Relaxed structures: monolayer ZrSe2 on VTe2

The learned potential PET-MAD placed the sheet on the contact. DFT then relaxed the sheet and the contact's outer planes.

The sheet on a slab of the contact (Se24Te52V26Zr12), relaxed in r2SCAN+rVV10:
114
Lattice="0 13.1369 0 -11.3769 -6.5685 0 0 0 30.8211" pbc="T T F"
Te -10.794 -4.547 7.07
Te -8.168 -2.021 7.07
Te -2.042 -0.505 7.07
Te -5.543 0.505 7.07
Te -9.043 1.516 7.07
Te -2.917 3.032 7.07
Te -6.418 4.042 7.07
Te -9.918 5.053 7.07
Te -0.292 5.558 7.07
Te -3.792 6.569 7.07
Te -7.293 7.579 7.07
Te -1.167 9.095 7.07
Te -4.668 10.105 7.07
V -6.71 -3.537 8.768
V -10.21 -2.526 8.768
V -4.084 -1.011 8.768
V -7.585 0 8.768
V -11.085 1.01 8.768
V -1.459 1.516 8.768
V -4.959 2.526 8.768
V -8.46 3.537 8.768
V -2.334 5.053 8.768
V -5.834 6.063 8.768
V -9.335 7.074 8.768
V -3.209 8.589 8.768
V -0.583 11.116 8.768
Te -8.752 -4.042 10.436
Te -6.126 -1.516 10.436
Te -9.627 -0.505 10.436
Te 0 0 10.436
Te -3.501 1.011 10.436
Te -7.001 2.021 10.436
Te -10.502 3.032 10.436
Te -0.875 3.537 10.436
Te -4.376 4.547 10.436
Te -7.876 5.558 10.436
Te -1.75 7.074 10.436
Te -5.251 8.084 10.436
Te -2.625 10.611 10.436
Te -0.298 5.565 13.75
Te -10.807 -4.565 13.756
Te -8.17 -2.031 13.751
Te -2.043 -0.504 13.763
Te -5.521 0.505 13.758
Te -9.025 1.518 13.751
Te -2.912 3.034 13.758
Te -6.397 4.044 13.755
Te -9.915 5.046 13.757
Te -3.799 6.59 13.754
Te -7.301 7.572 13.754
Te -1.172 9.116 13.755
Te -4.673 10.118 13.759
V -6.719 -3.551 15.423
V -10.229 -2.547 15.41
V -4.074 -1.007 15.445
V -7.556 -0.012 15.415
V -11.082 1.034 15.407
V -1.47 1.505 15.44
V -4.933 2.528 15.434
V -8.427 3.539 15.419
V -2.35 5.074 15.418
V -5.834 6.073 15.424
V -9.346 7.05 15.428
V -3.223 8.624 15.429
V -0.584 11.128 15.437
Te -8.771 -4.053 17.111
Te -6.131 -1.537 17.122
Te -9.627 -0.51 17.073
Te 0.001 0.004 17.143
Te -6.984 2.008 17.114
Te -10.474 3.036 17.107
Te -0.893 3.554 17.108
Te -4.376 4.565 17.128
Te -7.866 5.554 17.13
Te -1.745 7.099 17.099
Te -5.257 8.088 17.131
Te -2.615 10.617 17.145
Te -3.503 1.012 17.151
Se -1.998 -0.332 20.625
Se -3.896 2.954 20.645
Se -9.58 6.242 20.649
Se -3.897 9.512 20.645
Se -7.68 -3.603 20.668
Se -9.587 -0.327 20.7
Se -5.802 -0.318 20.652
Se -7.706 2.958 20.667
Se -0.085 2.958 20.667
Se -5.792 6.234 20.652
Se -1.993 6.221 20.678
Se -0.112 9.508 20.666
Zr -9.582 -4.714 22.234
Zr -7.685 -1.423 22.249
Zr -3.896 -1.423 22.199
Zr -5.789 1.862 22.223
Zr -1.998 1.855 22.207
Zr -7.688 5.144 22.23
Zr -3.897 5.142 22.231
Zr -5.793 8.428 22.227
Zr -2.005 8.427 22.235
Zr -0.106 11.71 22.209
Zr -9.586 1.862 22.256
Zr -0.103 5.14 22.261
Se -9.576 -2.53 23.811
Se -5.775 -2.517 23.79
Se -7.677 0.773 23.807
Se -3.889 0.76 23.776
Se -0.11 0.756 23.783
Se -5.793 4.048 23.794
Se -2.008 4.029 23.798
Se -9.594 4.063 23.797
Se -7.684 7.331 23.796
Se -3.902 7.33 23.796
Se -0.115 7.337 23.814
Se -2.008 10.627 23.78

The sheet on a slab of the contact (Se32Te76V38Zr16), relaxed in r2SCAN+rVV10:
162
Lattice="15.1692 0 0 -7.5846 13.1369 0 0 0 31.5151" pbc="T T F"
Te 1.996 0.231 7.188
Te 7.984 0.922 7.188
Te 13.972 1.613 7.188
Te 4.79 2.305 7.188
Te 10.778 2.996 7.188
Te 1.597 3.688 7.188
Te 7.585 4.379 7.188
Te -1.597 5.07 7.188
Te 4.391 5.762 7.188
Te 10.379 6.453 7.188
Te 1.198 7.145 7.188
Te 7.185 7.836 7.188
Te -1.996 8.527 7.188
Te 3.992 9.219 7.188
Te -5.19 9.91 7.188
Te 0.798 10.602 7.188
Te 6.786 11.293 7.188
Te -2.395 11.985 7.188
Te 3.593 12.676 7.188
V 3.992 0.461 8.943
V 9.98 1.152 8.943
V 0.798 1.844 8.943
V 6.786 2.535 8.943
V 12.774 3.227 8.943
V 3.593 3.918 8.943
V 9.581 4.609 8.943
V 0.399 5.301 8.943
V 6.387 5.992 8.943
V -2.794 6.684 8.943
V 3.193 7.375 8.943
V 9.181 8.066 8.943
V 0 8.758 8.943
V 5.988 9.449 8.943
V -3.194 10.141 8.943
V 2.794 10.832 8.943
V -6.387 11.524 8.943
V -0.399 12.215 8.943
V 5.589 12.906 8.943
Te 0 0 10.679
Te 5.988 0.691 10.679
Te 11.976 1.383 10.679
Te 2.794 2.074 10.679
Te 8.782 2.766 10.679
Te -0.399 3.457 10.679
Te 5.589 4.149 10.679
Te 11.576 4.84 10.679
Te 2.395 5.531 10.679
Te 8.383 6.223 10.679
Te -0.798 6.914 10.679
Te 5.189 7.606 10.679
Te -3.992 8.297 10.679
Te 1.996 8.988 10.679
Te 7.984 9.68 10.679
Te -1.198 10.371 10.679
Te 4.79 11.063 10.679
Te -4.391 11.754 10.679
Te 1.597 12.446 10.679
Te 1.996 0.227 14.181
Te 7.992 0.919 14.183
Te 13.978 1.616 14.183
Te 4.792 2.3 14.182
Te 10.78 2.99 14.185
Te 1.605 3.682 14.182
Te 7.588 4.381 14.182
Te -1.596 5.068 14.186
Te 4.399 5.758 14.184
Te 10.378 6.449 14.182
Te 1.204 7.139 14.185
Te 7.191 7.838 14.18
Te -1.99 8.527 14.187
Te 3.99 9.215 14.183
Te -5.182 9.903 14.183
Te 0.804 10.604 14.182
Te 6.789 11.29 14.181
Te -2.392 11.985 14.186
Te 3.6 12.669 14.179
V 3.979 0.457 15.92
V 9.997 1.134 15.92
V 0.805 1.845 15.922
V 6.789 2.535 15.912
V 12.771 3.224 15.921
V 3.603 3.911 15.921
V 9.579 4.604 15.92
V 0.407 5.287 15.916
V 6.397 6.008 15.919
V -2.806 6.682 15.917
V 3.204 7.363 15.92
V 9.185 8.062 15.922
V 0.015 8.765 15.916
V 5.98 9.447 15.915
V -3.185 10.143 15.92
V 2.797 10.831 15.923
V -6.38 11.511 15.914
V -0.394 12.221 15.92
V 5.597 12.912 15.915
Te -0.795 6.913 17.646
Te 5.98 0.695 17.665
Te 11.987 1.382 17.686
Te 2.799 2.074 17.685
Te 8.788 2.749 17.661
Te -0.403 3.455 17.679
Te 5.604 4.155 17.665
Te 11.574 4.838 17.68
Te 2.4 5.521 17.678
Te 8.39 6.218 17.683
Te 5.189 7.607 17.687
Te -3.985 8.302 17.68
Te 2.006 8.977 17.677
Te 7.977 9.673 17.665
Te -1.187 10.374 17.677
Te 4.794 11.07 17.667
Te -4.388 11.744 17.683
Te 1.598 12.441 17.685
Te -7.571 13.13 17.663
Se 3.042 0.27 21.248
Se 10.628 0.262 21.249
Se 12.529 3.547 21.243
Se 3.045 6.84 21.245
Se 6.838 6.834 21.248
Se -2.651 10.115 21.245
Se 6.848 0.261 21.257
Se 14.412 0.268 21.261
Se 1.155 3.549 21.251
Se 4.931 3.54 21.259
Se 8.73 3.562 21.26
Se -0.747 6.832 21.27
Se 10.625 6.829 21.251
Se 1.144 10.125 21.252
Se 4.942 10.109 21.258
Se 8.741 10.123 21.26
Zr -0.749 2.457 22.826
Zr 3.043 2.454 22.84
Zr 6.836 2.455 22.822
Zr 10.63 2.454 22.816
Zr -2.647 5.738 22.824
Zr 1.15 5.737 22.826
Zr 4.941 5.741 22.816
Zr 8.732 5.741 22.838
Zr -4.539 9.023 22.829
Zr -0.748 9.026 22.823
Zr 3.043 9.022 22.827
Zr 6.836 9.023 22.825
Zr -6.436 12.308 22.825
Zr -2.646 12.307 22.814
Zr 1.149 12.308 22.84
Zr 4.939 12.308 22.827
Se 1.145 1.359 24.393
Se 4.943 1.354 24.389
Se 8.736 1.365 24.39
Se 12.521 1.363 24.389
Se -0.749 4.642 24.389
Se 3.045 4.65 24.391
Se 6.83 4.645 24.389
Se 10.633 4.641 24.39
Se -2.646 7.929 24.39
Se 1.149 7.93 24.389
Se 4.94 7.924 24.389
Se 8.732 7.93 24.394
Se -4.536 11.216 24.388
Se -0.755 11.211 24.39
Se 3.046 11.211 24.394
Se 6.837 11.212 24.389
